Relaxed structures from a DFT study of a free-standing (100) film of 6 cation layers cut from θ (C2/m) Al2O3; indexed on a 11.8 × 2.9 × 5.6 Å cell, 2×1 cell, with 1 × (O added as a peroxide) on each face per 33 Å² cell

They can include metastable forms, forms that only their symmetry keeps from distorting, and reference structures, such as a clean host or a free molecule. Many lattices were held, and may come from another functional. Learned potentials proposed many of the starting structures, and made any amorphous part.

A film (24 Al and 38 O atoms), relaxed in r2SCAN+rVV10:
62
Lattice="5.8074 0 0 0 5.6099 0 0 0 30.1" pbc="T T F"
O 3.608 1.211 7.003
O 5.104 1.211 7.003
O 4.356 3.801 7.433
O 1.452 4.021 7.417
O 1.452 1.575 7.548
Al 0.083 2.779 7.66
Al 2.821 2.779 7.661
Al 4.356 5.476 8.147
Al 1.452 5.588 8.283
O 2.941 5.506 9.252
O 5.77 5.506 9.252
O 2.92 2.67 9.472
O 5.791 2.67 9.472
Al 1.452 2.695 10.435
Al 4.356 2.705 10.462
Al 2.911 5.423 11.126
Al 5.799 5.423 11.126
O 1.452 4.258 11.202
O 4.355 4.254 11.249
O 1.452 1.148 11.31
O 4.355 1.154 11.331
O 0.005 5.595 13.079
O 2.898 5.595 13.079
O 0.002 2.506 13.192
O 2.901 2.506 13.192
Al 1.451 1.316 13.253
Al 4.355 1.319 13.256
Al 0 4.061 14.003
Al 2.903 4.062 14.003
O 1.451 4.106 14.987
O 4.355 4.106 14.985
O 1.451 1.21 15.115
O 4.355 1.21 15.112
Al 2.903 1.254 16.097
Al 5.806 1.254 16.097
Al 1.451 3.997 16.844
Al 4.355 4 16.846
O 2.906 2.81 16.907
O 5.804 2.81 16.907
O 2.908 5.33 17.021
O 5.801 5.33 17.021
O 1.451 4.162 18.768
O 4.355 4.167 18.79
O 1.451 1.061 18.852
O 4.355 1.057 18.898
Al 0.007 5.502 18.974
Al 2.895 5.502 18.974
Al 1.451 2.611 19.638
Al 4.355 2.621 19.665
O 0.015 2.645 20.628
O 2.887 2.645 20.628
O 0.037 5.418 20.848
O 2.865 5.418 20.848
Al 4.355 5.336 21.817
Al 1.451 5.447 21.953
Al 2.986 2.535 22.44
Al 5.723 2.535 22.44
O 4.355 3.738 22.552
O 4.354 1.293 22.683
O 1.451 1.513 22.667
O 0.703 4.103 23.097
O 2.199 4.103 23.097
